Relaxed surfaces of MnV2O6 (C2/m)

Miller indices refer to the conventional cell with roughly a = 9.3 Å, b = 3.5 Å, c = 6.8 Å, beta = 112.6°. A slab's termination, or an adsorbate's site, needn't be the most stable one. Unless it was free, the lattice is the bulk crystal's, which may come from another functional.

A (10-1) slab (4 Mn, 24 O and 8 V atoms, net moment 20 μB), relaxed in r2SCAN+U:
36
Lattice="3.5052 0 0 0 9.148 0 0 0 26.3423" pbc="T T F"
O 0 7.366 7.428
O 1.753 0.217 7.535
O 0 4.69 7.991
V 0 0.291 8.085
O 0 2.055 8.186
Mn 1.753 3.26 8.355
V 0 6.253 8.633
O 1.753 6.432 9.227
O 0 8.919 9.641
O 1.753 3.746 10.359
O 0 6.057 10.711
V 1.753 6.24 11.266
O 1.753 1.322 11.427
Mn 0 0.051 11.684
V 1.753 2.957 11.829
O 1.753 7.808 11.851
O 0 3.109 12.377
O 1.753 5.243 12.622
O 0 0.484 13.72
O 1.753 2.618 13.966
V 0 2.77 14.513
O 0 7.067 14.491
Mn 1.753 5.676 14.659
O 0 4.405 14.916
V 0 8.635 15.076
O 1.753 8.818 15.632
O 0 1.981 15.984
O 1.753 5.956 16.702
O 0 8.442 17.116
V 1.753 8.622 17.71
Mn 0 2.467 17.987
O 1.753 3.672 18.156
V 1.753 5.436 18.258
O 1.753 1.037 18.351
O 0 5.51 18.807
O 1.753 7.509 18.915

A (201) slab (4 Mn, 24 O and 8 V atoms, net moment 20 μB), relaxed in r2SCAN+U:
36
Lattice="3.5052 0 0 -1.7526 9.5706 0 0 0 27.1093" pbc="T T F"
O 0 2.935 7.253
O 0 7.864 8.52
O 0 0.334 8.789
V 0 2.513 8.766
O 1.753 1.912 9.058
V 0 9.405 9.182
Mn 0 6.02 9.345
O 0 4.04 9.645
O 1.753 6.434 10.401
O 0 9.157 10.841
O 0 1.899 11.37
O 1.753 3.989 11.839
V 0 3.42 12.007
V 1.753 6.097 12.078
Mn 0 0.005 12.158
O 0 5.602 12.192
O 1.753 7.606 12.828
O 1.753 0.38 13.422
O 0 3.165 13.687
O 1.753 5.51 14.281
O 0 7.515 14.917
Mn 1.753 3.541 14.951
V 1.753 7.019 15.032
V 1.753 0.125 15.102
O 1.753 9.128 15.27
O 1.753 1.647 15.739
O 0 3.959 16.268
O 1.753 6.682 16.709
O 0 9.076 17.464
Mn 0 7.097 17.764
V 0 3.711 17.928
O 0 1.634 18.051
V 1.753 1.033 18.343
O 1.753 3.212 18.32
O 0 5.253 18.589
O 1.753 0.611 19.856

A (001) slab (2 Mn, 12 O and 4 V atoms, net moment 10 μB), relaxed in r2SCAN+U:
18
Lattice="3.5052 0 0 -1.7526 4.663 0 0 0 26.1816" pbc="T T F"
O 1.753 2.919 7.151
V 0 2.672 7.768
O 0 1.111 8.239
O 0 3.574 9.189
Mn 1.753 4.656 9.978
O 1.753 1.147 10.708
O 1.753 3.6 11.761
V 1.753 1.976 12.166
O 0 1.719 12.687
O 1.753 0.33 13.495
V 0 0.073 14.015
O 1.753 3.112 14.42
O 0 0.901 15.474
Mn 1.753 2.056 16.203
O 0 3.138 16.993
O 1.753 0.938 17.943
V 0 4.04 18.413
O 1.753 3.792 19.031

A (111) slab (4 Mn, 24 O and 8 V atoms, net moment 20 μB), relaxed in r2SCAN+U:
36
Lattice="4.9815 0 0 -1.2139 7.5023 0 0 0 24.1241" pbc="T T F"
O 3.528 5.605 6.89
O 2.424 0.154 6.954
O 2.513 3.051 7.271
V 2.492 6.846 7.62
Mn 1.193 1.692 7.988
V 3.401 4.158 8.088
O -0.079 3.469 8.253
O 4.626 0.45 8.543
O 1.938 5.629 8.731
O 2.729 3.741 9.88
O 1.69 1.274 10.048
O -0.283 5.787 10.095
V 1.223 5.155 10.377
Mn 4.951 0.009 10.688
V 2.467 2.382 11.049
O 3.975 1.716 11.341
O 0.898 3.734 11.431
O 2.039 6.218 11.381
O 1.636 1.931 12.693
O -0.718 6.949 12.743
O 3.541 3.95 12.784
V 0.067 3.283 13.075
Mn 2.565 5.656 13.436
V 1.311 0.511 13.747
O 1.604 7.381 14.029
O 0.845 4.391 14.077
O -0.195 1.924 14.244
O 0.597 0.036 15.394
O 2.89 5.215 15.581
O 2.613 2.196 15.871
V 4.115 1.507 16.036
Mn 1.341 3.973 16.136
V 3.81 6.321 16.504
O 0.021 2.614 16.853
O 3.988 0.06 17.234
O 0.11 5.511 17.17
